Relaxed point defects in Zr2WP2O12 (Pbcn)

Each is one defect in a periodic cell, named by the atoms that it adds and removes. Nearby atoms may have rearranged, and its site needn't be the most stable one. Unless it was free, the lattice is the bulk crystal's, which may come from another functional.

One O vacancy (O47P8W4Zr8, charge +2), loosely relaxed in r2SCAN:
67
Lattice="0 9.2302 0 0 0 9.407 12.385 0 0" pbc="T T T"
O 3.48 2.628 0.004
O 8.948 6.455 0.045
O 9.518 1.764 0.256
Zr 1.542 2.067 0.403
Zr 4.571 6.659 0.391
O 8.024 4.246 0.715
O 6.555 6.268 0.708
O 10.579 8.783 0.676
O 11.964 1.641 0.777
P 7.963 5.757 0.978
P 10.595 1.027 1.055
O 11.535 5.904 1.154
O 5.083 8.653 1.186
O 6.81 1.646 1.487
O 1.254 3.926 1.482
O 2.227 1.277 2.225
W 5.913 0.408 2.349
W 0.057 4.928 2.322
O 4.12 6.023 2.283
O 8.333 6.037 2.447
O 10.309 1.194 2.562
O 11.338 3.8 3.19
O 7.033 8.622 3.239
O 4.46 1.054 3.44
O 0.909 6.006 3.452
P 2.795 0.904 3.56
P 4.481 5.641 3.724
O 4.362 4.118 3.919
O 5.897 6.106 4.031
O 2.426 8.741 3.973
Zr 10.535 2.19 4.31
Zr 7.827 6.749 4.286
O 2.612 1.926 4.673
O 3.511 6.304 4.7
O 9.694 7.498 4.717
O 8.745 2.784 4.802
Zr 1.701 7.117 5.127
O 10.663 0.486 5.347
Zr 4.484 2.658 5.332
O 12.127 7.722 5.323
O 6.437 3.18 5.527
O 8.098 5.089 5.455
P 10.71 8.199 5.626
O 11.608 3.162 5.816
P 7.877 3.618 5.78
O 7.155 7.975 5.905
O 5.087 0.776 6.157
O 1.187 5.311 6.177
O 2.193 7.934 6.922
O 3.866 3.343 7.048
W 0.034 4.246 7.001
O 10.351 7.942 7.093
W 6.178 8.899 7.067
O 8.289 3.302 7.216
O 11.214 5.247 7.818
O 5.252 7.749 8.043
O 7.237 0.651 8.109
O 0.917 3.248 8.181
P 1.773 8.128 8.388
P 4.357 3.477 8.515
O 5.799 3.026 8.605
O 0.386 7.547 8.596
O 1.778 0.392 8.718
O 4.223 4.948 8.863
Zr 10.8 7.119 8.918
Zr 7.749 2.552 9.059
O 2.753 7.419 9.323

One O vacancy (O47P8W4Zr8, charge +1, atomic moments summing to 0.8 μB), loosely relaxed in r2SCAN:
67
Lattice="0 9.2302 0 0 0 9.407 12.385 0 0" pbc="T T T"
O 8.932 6.49 0.064
O 9.559 1.816 0.22
Zr 1.597 2.083 0.393
Zr 4.559 6.776 0.516
O 10.585 8.818 0.644
O 11.999 1.658 0.736
O 8.035 4.263 0.699
O 6.549 6.281 0.778
P 10.624 1.068 1.013
P 7.959 5.766 0.999
O 11.53 5.924 1.142
O 6.845 1.556 1.348
O 1.25 3.948 1.465
O 4.869 8.554 1.544
O 2.195 1.294 2.212
W 0.053 4.94 2.31
O 4.041 5.889 2.283
W 6.062 0.39 2.436
O 10.342 1.225 2.524
O 8.366 6.001 2.465
O 11.338 3.812 3.182
O 7.201 8.586 3.316
O 0.903 6.016 3.44
P 2.793 0.882 3.536
O 4.403 1.02 3.47
P 4.459 5.599 3.723
O 2.331 8.728 3.935
O 4.368 4.085 3.961
O 5.876 6.096 3.978
Zr 10.547 2.181 4.291
Zr 7.811 6.735 4.286
O 2.574 1.891 4.672
O 3.505 6.289 4.699
O 9.696 7.454 4.728
O 8.763 2.771 4.778
Zr 1.703 7.128 5.112
O 10.652 0.463 5.309
Zr 4.487 2.567 5.284
O 12.118 7.704 5.345
O 8.07 5.052 5.442
O 6.45 3.109 5.514
P 10.699 8.182 5.622
O 11.59 3.158 5.811
P 7.872 3.579 5.768
O 7.12 7.858 5.977
O 5.084 0.721 6.182
O 1.166 5.311 6.164
O 2.197 7.935 6.912
O 3.925 3.376 6.995
W 0.013 4.252 6.992
O 10.324 7.962 7.091
W 6.202 8.889 7.099
O 8.304 3.276 7.198
O 11.196 5.266 7.809
O 7.311 0.683 8.035
O 0.898 3.263 8.171
O 5.275 7.863 8.193
P 1.77 8.135 8.377
P 4.38 3.586 8.465
O 5.811 3.09 8.602
O 0.362 7.593 8.566
O 1.811 0.404 8.7
O 4.279 5.056 8.806
Zr 10.783 7.138 8.913
Zr 7.735 2.556 9.064
O 2.709 7.398 9.32
O 3.468 2.752 9.361

One Zr vacancy (O48P8W4Zr7, charge -4), loosely relaxed in r2SCAN:
67
Lattice="0 9.2302 0 0 0 9.407 12.385 0 0" pbc="T T T"
O 3.978 2.502 0.039
O 2.742 7.482 0.021
O 9.522 1.71 0.091
O 8.856 6.619 0.064
Zr 4.484 6.649 0.434
O 8.259 4.273 0.65
O 6.515 6.084 0.739
O 10.597 8.825 0.741
O 11.929 1.799 0.788
P 7.981 5.75 0.949
P 10.648 1.13 1.017
O 11.416 5.802 1.028
O 6.958 1.507 1.172
O 5.119 8.482 1.502
O 1.359 4.193 1.761
W 6.179 0.397 2.329
O 4.039 5.874 2.259
O 2.355 0.848 2.405
W 0.009 5.045 2.352
O 8.332 5.989 2.44
O 10.132 1.305 2.484
O 7.399 8.618 3.175
O 0.669 6.395 3.338
O 11.34 3.962 3.365
O 5.307 1.342 3.548
P 4.424 5.703 3.724
P 1.847 0.996 3.765
O 0.394 1.526 3.919
O 5.805 6.325 3.941
O 4.481 4.223 4.077
Zr 10.877 2.079 4.221
Zr 7.794 6.734 4.245
O 3.412 6.399 4.606
O 1.865 8.884 4.556
O 2.713 1.96 4.663
O 8.922 2.789 4.653
O 9.621 7.309 4.888
Zr 4.516 2.526 5.215
Zr 1.521 7.05 5.175
O 10.447 0.366 5.292
O 7.95 4.989 5.293
O 6.585 2.9 5.505
P 7.984 3.48 5.627
O 11.963 7.63 5.65
O 0.923 5.08 5.725
P 10.554 8.164 5.78
O 7.068 7.896 5.901
O 11.379 2.949 6.09
O 4.931 0.604 6.182
O 4.105 3.293 7.002
W 12.254 4.278 6.956
O 8.489 3.297 7.068
O 2.157 7.234 7.058
W 6.131 8.878 7.058
O 10.103 8.078 7.237
O 11.101 5.484 7.673
O 7.227 0.757 7.902
O 2.017 0.304 8.071
O 0.879 3.662 8.182
O 5.331 7.768 8.188
P 1.828 8.108 8.314
O 6.085 3.423 8.473
P 4.525 3.478 8.506
O 0.383 7.679 8.707
O 4.189 4.975 8.812
Zr 7.862 2.612 8.915
Zr 10.856 7.189 8.982

One Zr vacancy (O48P8W4Zr7, charge -3, atomic moments summing to 0.8 μB), loosely relaxed in r2SCAN:
67
Lattice="0 9.2302 0 0 0 9.407 12.385 0 0" pbc="T T T"
O 3.903 2.492 0.008
O 2.73 7.489 0.043
O 9.56 1.724 0.072
O 8.851 6.583 0.067
Zr 4.504 6.633 0.436
O 11.986 1.691 0.713
O 8.237 4.247 0.66
O 6.509 6.072 0.74
O 10.551 8.798 0.74
P 10.655 1.097 0.984
P 7.971 5.725 0.962
O 11.424 5.797 1.024
O 6.979 1.483 1.178
O 5.121 8.471 1.502
O 1.349 4.181 1.766
W 6.193 0.376 2.332
O 2.25 0.872 2.341
O 4.035 5.876 2.26
W 0.011 5.046 2.357
O 8.322 5.968 2.447
O 10.214 1.338 2.456
O 7.422 8.609 3.172
O 0.676 6.397 3.349
O 11.345 3.967 3.369
O 5.308 1.322 3.544
P 4.432 5.708 3.723
P 1.823 1.023 3.756
O 0.383 1.529 3.937
O 5.803 6.347 3.935
O 4.506 4.227 4.076
Zr 10.852 2.101 4.245
Zr 7.798 6.735 4.253
O 1.926 8.887 4.481
O 2.724 1.979 4.594
O 3.41 6.389 4.612
O 8.929 2.813 4.672
O 9.642 7.302 4.881
Zr 1.529 7.057 5.149
Zr 4.543 2.526 5.196
O 10.436 0.375 5.286
O 7.929 4.997 5.314
O 6.587 2.89 5.506
P 7.977 3.492 5.643
O 11.989 7.672 5.636
O 0.987 5.123 5.802
P 10.562 8.17 5.768
O 7.066 7.905 5.895
O 11.419 2.963 6.084
O 4.923 0.615 6.198
O 4.095 3.296 6.983
W 12.281 4.286 6.975
O 2.171 7.393 7.046
O 8.473 3.303 7.085
W 6.128 8.875 7.059
O 10.12 8.071 7.228
O 11.11 5.481 7.676
O 7.231 0.74 7.91
O 1.989 0.341 8.156
O 0.867 3.654 8.22
O 5.321 7.762 8.184
P 1.804 8.109 8.372
O 6.048 3.362 8.506
P 4.493 3.468 8.487
O 0.368 7.693 8.73
O 4.181 4.966 8.805
Zr 7.849 2.594 8.922
Zr 10.812 7.161 8.978

One P vacancy (O48P7W4Zr8, charge -5), loosely relaxed in r2SCAN:
67
Lattice="0 9.2302 0 0 0 9.407 12.385 0 0" pbc="T T T"
O 8.92 6.45 0.04
O 9.66 1.764 0.155
Zr 4.571 6.704 0.445
Zr 1.793 2.09 0.705
O 8.051 4.221 0.687
O 10.507 8.716 0.713
O 12.068 1.442 0.823
O 6.577 6.241 0.823
P 10.661 0.969 1.046
P 7.994 5.724 0.998
O 1.074 4.049 1.237
O 7.02 1.505 1.332
O 11.486 5.859 1.299
O 5.037 8.589 1.378
O 2.894 1.763 2.091
O 4.033 6.03 2.259
W 6.148 0.331 2.367
O 10.236 1.157 2.507
W 12.254 4.571 2.494
O 8.407 5.948 2.459
O 10.544 4.052 3.047
O 7.335 8.455 3.093
O 0.228 2.829 3.313
O 5.251 1.098 3.665
O 0.686 5.626 3.659
P 4.409 5.683 3.721
O 1.501 8.449 3.738
O 4.279 4.188 3.881
O 5.874 6.118 3.917
Zr 10.91 2.253 4.134
Zr 7.822 6.662 4.281
O 3.528 6.45 4.675
O 9.006 2.685 4.878
O 9.519 7.528 4.928
Zr 1.522 7.18 4.987
Zr 4.176 2.459 5.065
O 10.807 0.404 5.343
O 8.066 4.958 5.348
O 2.467 2.107 5.387
O 6.592 2.896 5.37
O 11.895 7.365 5.581
P 7.946 3.434 5.668
O 11.537 3.311 5.823
O 6.935 7.931 5.794
P 10.641 8.182 5.803
O 4.935 0.75 6.391
O 1.359 5.213 6.416
O 4.392 3.649 6.788
O 2.099 8.065 6.877
W 0.074 4.21 7.07
W 6.168 8.926 7.059
O 8.3 3.303 7.19
O 10.243 8.042 7.279
O 11.272 5.272 7.943
O 7.381 0.661 7.954
O 0.752 3.043 8.166
O 5.39 7.8 8.185
P 4.51 3.571 8.285
P 1.813 8.186 8.359
O 5.871 2.956 8.673
O 0.415 7.637 8.678
O 4.512 5.017 8.821
O 1.96 0.361 8.871
O 3.402 2.816 8.944
Zr 7.835 2.515 8.998
Zr 10.931 6.981 9.105
O 2.798 7.292 9.161

One P vacancy (O48P7W4Zr8, charge -4, atomic moments summing to 1 μB), loosely relaxed in r2SCAN:
67
Lattice="0 9.2302 0 0 0 9.407 12.385 0 0" pbc="T T T"
O 9.577 1.676 0.127
O 3.577 2.661 0.142
Zr 4.558 6.719 0.47
O 11.977 1.5 0.627
Zr 1.646 1.928 0.639
O 8.139 4.228 0.746
O 6.568 6.177 0.728
O 10.547 8.679 0.724
P 10.624 0.948 0.996
P 8.009 5.743 0.963
O 11.53 5.79 1.207
O 7.033 1.455 1.307
O 1.083 3.898 1.28
O 5.053 8.559 1.492
O 2.105 0.841 2.071
O 4.064 5.981 2.276
W 6.128 0.398 2.421
O 8.382 6.079 2.415
O 10.298 1.196 2.469
W 12.269 4.572 2.481
O 10.55 4.144 3.086
O 7.28 8.603 3.311
O 0.191 2.875 3.383
O 5.159 1.362 3.532
O 0.748 5.715 3.538
O 1.726 8.542 3.583
P 4.449 5.693 3.747
O 5.906 6.145 3.927
O 4.308 4.213 4.006
Zr 10.848 2.311 4.146
Zr 7.858 6.703 4.286
O 3.557 6.503 4.664
O 8.928 2.716 4.892
Zr 1.574 7.224 4.859
O 9.586 7.551 4.871
O 2.501 2.073 5.151
Zr 4.225 2.484 5.221
O 10.766 0.477 5.333
O 8.113 5.019 5.37
O 11.989 7.524 5.427
O 6.538 3.048 5.545
P 7.942 3.516 5.737
P 10.683 8.235 5.738
O 11.564 3.238 5.897
O 7.052 7.822 5.933
O 4.979 0.613 6.233
O 1.334 5.263 6.182
O 2.125 7.974 6.776
W 0.186 4.213 7.009
O 4.064 3.306 7.146
W 6.197 8.889 7.068
O 8.356 3.383 7.238
O 10.34 8.013 7.218
O 7.329 0.75 7.913
O 11.396 5.264 7.889
O 1.03 3.147 8.122
O 5.399 7.832 8.245
P 1.824 8.209 8.246
O 1.901 0.454 8.569
P 4.423 3.484 8.594
O 0.448 7.648 8.622
O 5.894 3.099 8.805
O 4.28 4.977 8.936
Zr 7.831 2.561 9.014
Zr 10.96 6.965 9.052
O 2.839 7.441 9.133
O 8.941 6.452 9.399

One W vacancy (O48P8W3Zr8, charge -6), loosely relaxed in r2SCAN:
67
Lattice="0 9.2302 0 0 0 9.407 12.385 0 0" pbc="T T T"
O 3.503 2.737 0.05
Zr 1.4 2.209 0.11
O 9.576 2.006 0.308
O 10.352 8.929 0.436
Zr 4.515 6.696 0.526
O 7.81 4.258 0.716
O 11.957 1.587 0.806
O 6.529 6.376 0.835
P 7.936 5.777 0.958
P 10.556 1.039 1.085
O 7 1.299 1.178
O 11.469 6.476 1.415
O 4.89 8.594 1.626
O 2.081 1.521 2.136
O 4.094 5.957 2.348
W 6.13 0.363 2.412
O 8.393 5.995 2.403
O 10.233 1.044 2.556
O 10.556 3.772 3.174
O 7.246 8.518 3.262
P 1.74 1.109 3.564
O 5.403 1.518 3.552
O 1.494 5.727 3.729
P 4.483 5.788 3.838
O 1.858 8.842 3.803
O 5.996 6.004 3.916
O 0.407 1.673 3.979
O 4.212 4.314 4.206
Zr 10.826 2.39 4.279
Zr 7.951 6.641 4.252
O 2.817 1.786 4.513
O 9.619 7.484 4.744
O 3.801 6.755 4.766
O 8.696 2.52 4.935
Zr 1.559 6.995 4.979
Zr 4.468 2.589 5.213
O 8.179 4.958 5.361
O 12.005 7.632 5.382
O 10.53 0.447 5.475
O 6.413 3.218 5.61
P 10.632 8.203 5.746
P 7.913 3.496 5.75
O 7.018 7.771 5.936
O 11.505 3.504 5.986
O 5.108 0.729 6.226
O 1.281 5.251 6.507
O 2.384 7.955 6.907
O 3.931 3.303 7.049
O 10.199 7.8 7.127
W 6.233 8.877 7.082
O 8.285 3.376 7.249
W 0.179 4.128 7.354
O 0.749 2.31 7.576
O 7.437 0.679 7.887
O 11.247 5.101 8.123
O 5.358 7.926 8.306
P 1.885 8.173 8.313
P 4.406 3.471 8.507
O 0.45 7.753 8.501
O 5.817 2.905 8.61
O 2.123 0.367 8.796
O 4.453 4.971 8.839
Zr 7.829 2.562 9.028
O 1.053 4.111 9.16
Zr 10.977 6.973 9.19
O 2.773 7.298 9.286
O 8.847 6.406 9.362

One W vacancy (O48P8W3Zr8, charge -5, atomic moments summing to 0.8 μB), loosely relaxed in r2SCAN:
67
Lattice="0 9.2302 0 0 0 9.407 12.385 0 0" pbc="T T T"
O 3.462 2.763 0.007
Zr 1.382 2.211 0.096
O 9.575 1.946 0.256
Zr 4.517 6.696 0.523
O 7.864 4.253 0.716
O 10.4 8.892 0.666
O 11.951 1.621 0.822
O 6.513 6.328 0.869
P 7.937 5.774 0.969
P 10.556 1.084 1.125
O 7.003 1.298 1.157
O 11.368 6.221 1.369
O 4.902 8.583 1.634
O 2.039 1.54 2.134
O 4.074 5.943 2.341
W 6.147 0.361 2.397
O 8.409 5.989 2.415
O 10.204 1.25 2.595
O 10.712 3.577 2.952
O 7.283 8.531 3.247
O 5.42 1.51 3.538
P 1.767 1.082 3.56
O 1.363 5.705 3.751
P 4.48 5.778 3.823
O 1.875 8.812 3.759
O 5.984 6.037 3.912
O 0.424 1.605 4.04
O 4.24 4.299 4.19
Zr 7.927 6.671 4.249
O 2.84 1.758 4.497
Zr 10.919 2.283 4.458
O 3.763 6.719 4.751
O 9.621 7.497 4.779
O 8.804 2.576 4.947
Zr 1.564 6.991 4.967
Zr 4.499 2.576 5.194
O 8.188 4.976 5.335
O 10.559 0.46 5.44
O 12.01 7.648 5.42
O 6.467 3.178 5.562
P 7.948 3.516 5.742
P 10.636 8.203 5.766
O 11.537 3.524 5.891
O 7.013 7.78 5.931
O 5.094 0.721 6.226
O 1.302 5.251 6.511
O 2.31 7.961 6.927
O 3.955 3.306 7.02
W 6.23 8.883 7.083
O 8.287 3.407 7.246
O 10.199 7.911 7.168
W 0.194 4.173 7.385
O 0.641 2.32 7.587
O 7.436 0.702 7.859
O 11.217 5.153 8.023
O 5.373 7.934 8.321
P 1.852 8.175 8.344
P 4.398 3.487 8.486
O 5.806 2.919 8.627
O 0.427 7.747 8.592
O 2.076 0.385 8.802
O 4.438 4.988 8.81
Zr 7.818 2.567 9.015
O 1.04 4.158 9.123
Zr 10.937 6.977 9.226
O 2.775 7.329 9.3
O 8.807 6.451 9.362

One interstitial O atom (O49P8W4Zr8, charge -2), loosely relaxed in r2SCAN:
69
Lattice="0 9.2302 0 0 0 9.407 12.385 0 0" pbc="T T T"
O 9.499 1.709 0.212
Zr 1.424 2.2 0.316
Zr 4.571 6.699 0.405
O 10.54 8.714 0.606
O 11.917 1.564 0.678
O 7.967 4.182 0.678
O 6.571 6.248 0.745
P 7.975 5.689 0.953
P 10.559 0.959 1.055
O 6.914 1.331 1.113
O 11.476 5.888 1.262
O 4.963 8.481 1.579
O 0.989 3.834 1.676
O 2.095 1.307 2.093
O 4.029 5.846 2.171
W 6.165 0.307 2.349
O 8.397 5.926 2.412
O 10.274 1.051 2.535
O 10.742 3.645 2.615
W 12.157 4.804 2.555
O 7.409 8.54 3.131
O 0.786 6.103 3.4
O 5.369 1.355 3.541
P 1.765 1.065 3.57
P 4.435 5.722 3.651
O 5.859 6.237 3.814
O 0.367 1.564 3.883
O 1.906 8.82 3.913
O 4.377 4.238 4.035
Zr 7.844 6.701 4.218
Zr 10.857 2.294 4.29
O 2.759 1.859 4.456
O 3.493 6.515 4.533
O 11.921 4.187 4.587
O 8.885 2.823 4.786
O 9.633 7.338 4.847
Zr 1.534 7.082 5.029
Zr 4.526 2.542 5.126
O 10.408 0.425 5.304
O 7.934 5.039 5.368
O 12.019 7.735 5.431
O 6.506 2.994 5.509
P 7.918 3.54 5.7
P 10.595 8.216 5.697
O 6.99 7.882 5.805
O 1.266 5.327 6.114
O 4.945 0.694 6.221
O 11.322 2.696 6.34
W 12.305 4.195 6.696
O 3.969 3.306 6.929
O 2.146 8.009 6.852
W 6.179 8.913 7
O 8.304 3.371 7.181
O 10.271 7.962 7.183
O 11.221 5.309 7.583
O 7.378 0.727 7.785
O 0.864 3.39 8.048
O 5.406 7.881 8.22
P 1.783 8.205 8.315
P 4.37 3.521 8.399
O 5.773 2.971 8.616
O 0.425 7.575 8.622
O 1.766 0.468 8.658
O 4.359 5.03 8.686
Zr 10.869 7.02 8.94
Zr 7.79 2.514 8.954
O 2.822 7.504 9.212
O 3.378 2.836 9.324
O 8.948 6.362 9.404

One interstitial O atom (O49P8W4Zr8, charge -1, atomic moments summing to 0.9 μB), loosely relaxed in r2SCAN:
69
Lattice="0 9.2302 0 0 0 9.407 12.385 0 0" pbc="T T T"
O 8.88 6.431 0.015
O 9.618 1.804 0.182
Zr 1.566 2.066 0.444
Zr 4.538 6.686 0.432
O 10.474 8.744 0.585
O 8.014 4.194 0.661
O 12.014 1.467 0.771
O 6.517 6.194 0.767
P 10.59 0.972 1.037
P 7.941 5.692 0.964
O 6.989 1.352 1.141
O 11.491 5.949 1.16
O 4.956 8.521 1.529
O 1.081 3.826 1.619
O 2.223 1.261 2.206
O 3.993 5.889 2.225
W 6.151 0.336 2.331
O 10.833 3.529 2.353
W 12.235 4.877 2.381
O 8.356 5.925 2.424
O 10.244 1.03 2.519
O 7.336 8.54 3.157
O 0.875 6.05 3.331
O 5.329 1.386 3.508
P 1.786 1.096 3.67
P 4.401 5.712 3.696
O 0.4 1.689 3.849
O 5.817 6.234 3.888
O 4.344 4.222 4.045
O 1.817 8.844 4.021
Zr 10.823 2.274 4.123
O 11.429 4.417 4.086
Zr 7.809 6.707 4.229
O 2.758 1.843 4.591
O 3.437 6.469 4.6
O 8.931 2.817 4.752
O 9.589 7.466 4.761
Zr 1.509 7.09 5.024
Zr 4.58 2.541 5.149
O 10.533 0.491 5.29
O 8.014 5.04 5.375
O 11.978 7.669 5.384
O 6.557 3.013 5.489
P 10.587 8.251 5.635
P 7.975 3.54 5.687
O 7.011 7.847 5.868
O 11.541 2.924 6.128
O 1.07 5.213 6.059
O 5.002 0.694 6.222
O 4 3.302 6.95
O 2.101 7.884 6.868
W 12.348 4.206 7.038
W 6.188 8.886 7.045
O 10.229 7.995 7.115
O 8.38 3.322 7.155
O 11.127 5.265 7.788
O 7.385 0.688 7.857
O 5.347 7.86 8.229
O 0.901 3.371 8.307
P 1.744 8.139 8.331
P 4.405 3.498 8.42
O 5.835 3.014 8.61
O 0.343 7.604 8.602
O 1.818 0.406 8.654
O 4.304 4.99 8.751
Zr 10.76 7.093 8.889
Zr 7.826 2.518 8.953
O 2.734 7.402 9.246
O 3.462 2.72 9.334

One interstitial Zr atom (O48P8W4Zr9, charge +4), loosely relaxed in r2SCAN:
69
Lattice="0 9.2302 0 0 0 9.407 12.385 0 0" pbc="T T T"
O 8.979 6.355 0.032
O 9.643 1.703 0.054
Zr 1.411 1.971 0.222
O 3.553 2.841 0.356
Zr 4.662 6.705 0.369
O 6.571 6.13 0.688
O 11.995 1.528 0.788
O 8.09 4.138 0.76
O 10.559 8.71 0.751
P 10.56 0.97 1.028
P 8.006 5.654 0.971
O 11.707 5.729 0.978
O 7.024 1.155 1.123
O 4.972 8.426 1.654
O 1.511 3.833 1.834
O 2.272 1.382 2.156
O 4.078 5.373 2.168
W 0.096 4.944 2.346
W 6.046 0.411 2.374
O 8.351 6.011 2.426
O 10.171 1.278 2.469
Zr 3.469 3.224 2.476
O 5.028 1.81 3.133
O 11.29 3.959 3.187
O 0.762 6.172 3.416
O 7.105 8.76 3.474
P 1.752 1.164 3.645
P 4.455 5.689 3.682
O 0.323 1.56 3.775
O 5.848 6.19 3.805
O 2.079 9.016 4.135
O 4.275 4.203 4.208
Zr 7.875 6.75 4.243
Zr 10.697 2.112 4.253
O 2.698 2.253 4.322
O 3.426 6.546 4.354
O 8.861 2.803 4.813
O 9.694 7.439 4.77
Zr 1.599 7.23 5.126
O 7.973 5.061 5.348
O 10.517 0.477 5.387
Zr 4.628 2.444 5.443
O 12.083 7.771 5.454
O 6.48 3.054 5.56
P 7.939 3.592 5.733
P 10.636 8.217 5.698
O 5.04 0.529 5.922
O 11.636 3.19 5.857
O 1.222 5.31 6.047
O 7.118 7.72 6.004
O 2.264 7.837 6.94
W 0.073 4.304 6.958
W 6.199 8.834 6.994
O 3.908 2.989 7.248
O 8.31 3.391 7.202
O 10.267 7.968 7.162
O 11.25 5.344 7.693
O 7.28 0.758 7.762
O 5.302 7.903 8.223
O 0.956 3.368 8.252
P 1.826 8.068 8.391
O 1.931 0.373 8.649
P 4.44 3.491 8.608
O 0.401 7.627 8.613
O 4.269 4.99 8.716
O 5.847 3.02 8.815
Zr 10.796 7.101 8.913
Zr 7.868 2.509 8.979
O 2.775 7.364 9.36

One interstitial Zr atom (O48P8W4Zr9, charge +3, atomic moments summing to 0.7 μB), loosely relaxed in r2SCAN:
69
Lattice="0 9.2302 0 0 0 9.407 12.385 0 0" pbc="T T T"
O 9.628 1.716 0.047
O 8.97 6.368 0.031
Zr 1.43 2.009 0.242
O 3.494 2.825 0.257
Zr 4.64 6.685 0.396
O 6.567 6.128 0.693
O 10.55 8.724 0.733
O 11.986 1.542 0.779
O 8.094 4.146 0.76
P 10.556 0.987 1.012
P 8.001 5.66 0.974
O 11.682 5.761 0.976
O 7.007 1.181 1.143
O 1.453 3.838 1.727
O 4.974 8.41 1.672
O 2.281 1.39 2.174
O 4.069 5.444 2.199
W 0.1 4.939 2.318
W 6.062 0.391 2.398
O 8.353 6.013 2.428
O 10.158 1.278 2.456
Zr 3.515 3.23 2.481
O 11.289 3.942 3.156
O 5.076 1.718 3.256
O 0.798 6.142 3.41
O 7.153 8.736 3.466
P 1.761 1.161 3.656
P 4.463 5.714 3.71
O 0.324 1.554 3.769
O 5.857 6.231 3.823
O 2.042 8.984 4.107
Zr 10.714 2.11 4.23
O 4.323 4.244 4.242
Zr 7.873 6.74 4.253
O 2.697 2.18 4.4
O 3.45 6.579 4.405
O 8.894 2.803 4.817
O 9.699 7.429 4.773
Zr 1.604 7.221 5.115
O 7.981 5.046 5.35
O 10.519 0.472 5.374
Zr 4.63 2.431 5.376
O 6.514 3.017 5.544
O 12.08 7.761 5.456
P 7.947 3.573 5.732
P 10.637 8.215 5.696
O 11.626 3.201 5.833
O 5.05 0.523 5.992
O 7.126 7.716 6.013
O 1.225 5.312 6.054
W 0.056 4.31 6.944
O 2.25 7.855 6.937
W 6.212 8.825 7.027
O 3.919 3.03 7.184
O 8.317 3.382 7.205
O 10.263 7.975 7.16
O 11.233 5.353 7.68
O 7.303 0.74 7.801
O 0.913 3.349 8.223
O 5.313 7.887 8.249
P 1.82 8.088 8.39
P 4.411 3.485 8.568
O 0.393 7.638 8.608
O 1.919 0.385 8.659
O 4.266 4.993 8.715
O 5.827 3.024 8.792
Zr 10.796 7.103 8.916
Zr 7.833 2.516 8.983
O 2.767 7.372 9.353

One interstitial P atom (O48P9W4Zr8, charge +5), loosely relaxed in r2SCAN:
69
Lattice="0 9.2302 0 0 0 9.407 12.385 0 0" pbc="T T T"
O 9.941 1.908 0.003
Zr 1.383 2.163 0.21
Zr 4.643 6.77 0.285
O 8.26 4.252 0.576
O 6.531 6.094 0.669
O 10.437 8.795 0.689
O 12.171 1.349 0.905
O 3.711 2.902 0.933
P 8.013 5.745 0.854
P 10.66 1.013 1.025
O 11.43 5.997 1.118
O 5.261 8.726 1.105
O 7.529 1.189 1.283
O 1.078 3.912 1.351
O 3.956 6.155 2.131
W 6.252 0.432 2.198
W 12.324 4.989 2.258
O 8.367 6.025 2.327
O 10.226 1.34 2.442
P 3.836 2.697 2.49
O 2.507 1.891 2.646
O 5.016 1.799 2.895
O 11.183 3.958 3.152
O 3.972 3.939 3.347
O 6.964 8.533 3.322
O 0.858 6.049 3.357
P 4.346 5.7 3.51
O 5.793 5.789 3.841
O 2.051 9.013 4.026
P 1.799 1.258 4.08
O 0.407 1.749 4.058
Zr 10.599 2.163 4.249
Zr 7.865 6.605 4.168
O 3.401 6.114 4.591
O 9.67 7.363 4.637
O 8.615 2.616 4.731
Zr 1.557 7.162 5.036
O 2.727 1.982 5.078
O 10.468 0.431 5.25
O 8.012 4.962 5.305
O 12.051 7.74 5.275
O 6.258 3.165 5.531
P 10.605 8.168 5.556
P 7.796 3.504 5.659
O 11.266 3.366 5.849
Zr 4.495 2.359 5.949
O 7.302 7.82 5.86
O 5.143 0.535 6.021
O 1.055 5.342 6.078
O 2.098 8.034 6.814
W 12.292 4.304 6.94
O 10.277 7.916 7.027
W 6.374 8.781 6.986
O 8.16 3.265 7.126
O 7.339 0.685 7.938
O 3.955 2.683 7.871
O 11.229 5.313 7.897
O 0.832 3.134 7.999
O 5.456 7.658 7.983
P 1.8 8.217 8.311
O 0.383 7.78 8.625
O 2.011 0.479 8.715
O 4.328 4.875 8.913
Zr 10.773 7.204 8.876
Zr 8.09 2.534 8.99
P 4.63 3.429 9.032
O 2.828 7.415 9.124
O 5.988 2.927 9.31
O 8.867 6.57 9.317

One interstitial P atom (O48P9W4Zr8, charge +4, atomic moments summing to 0.8 μB), loosely relaxed in r2SCAN:
69
Lattice="0 9.2302 0 0 0 9.407 12.385 0 0" pbc="T T T"
O 9.951 1.947 0.005
Zr 1.424 2.176 0.217
Zr 4.649 6.902 0.414
O 8.216 4.282 0.506
O 10.465 8.828 0.661
O 6.543 6.166 0.777
O 12.189 1.378 0.887
O 3.654 2.973 0.87
P 8.009 5.753 0.894
P 10.677 1.048 1.006
O 11.415 6.015 1.131
O 7.516 1.376 1.354
O 1.038 3.928 1.352
O 5.043 8.711 1.361
W 6.377 0.338 2.242
O 3.904 6.105 2.154
W 12.299 4.996 2.27
O 10.257 1.343 2.434
P 3.847 2.691 2.424
O 8.434 5.883 2.367
O 2.493 1.884 2.582
O 5.033 1.853 2.768
O 7.245 8.315 3.122
O 11.16 3.965 3.17
O 3.892 3.924 3.345
O 0.851 6.048 3.362
P 4.316 5.623 3.516
O 5.768 5.711 3.839
P 1.808 1.242 4.015
O 0.41 1.727 4.02
O 2.042 8.991 3.974
Zr 10.605 2.144 4.248
Zr 7.872 6.556 4.162
O 3.392 6.075 4.615
O 8.646 2.61 4.734
O 9.691 7.297 4.666
O 2.732 1.944 5.026
Zr 1.581 7.162 5.027
O 10.461 0.397 5.226
O 12.066 7.733 5.286
O 8.007 4.932 5.36
O 6.271 3.125 5.505
P 10.612 8.139 5.556
P 7.803 3.467 5.677
O 7.247 7.815 5.82
Zr 4.487 2.378 5.908
O 11.294 3.331 5.861
O 5.123 0.563 6.133
O 1.038 5.347 6.077
O 2.103 8.034 6.804
W 12.289 4.307 6.95
O 10.282 7.914 7.032
W 6.394 8.778 7.012
O 8.148 3.187 7.132
O 3.886 2.843 7.785
O 11.209 5.314 7.896
O 7.423 0.628 7.955
O 0.847 3.169 8.02
O 5.508 7.687 8.063
P 1.801 8.22 8.303
O 0.381 7.78 8.61
O 1.992 0.494 8.684
O 4.357 4.985 8.929
Zr 10.765 7.212 8.884
Zr 8.043 2.512 9.044
P 4.596 3.53 8.971
O 2.822 7.437 9.127
O 5.933 2.947 9.19
O 8.873 6.613 9.387
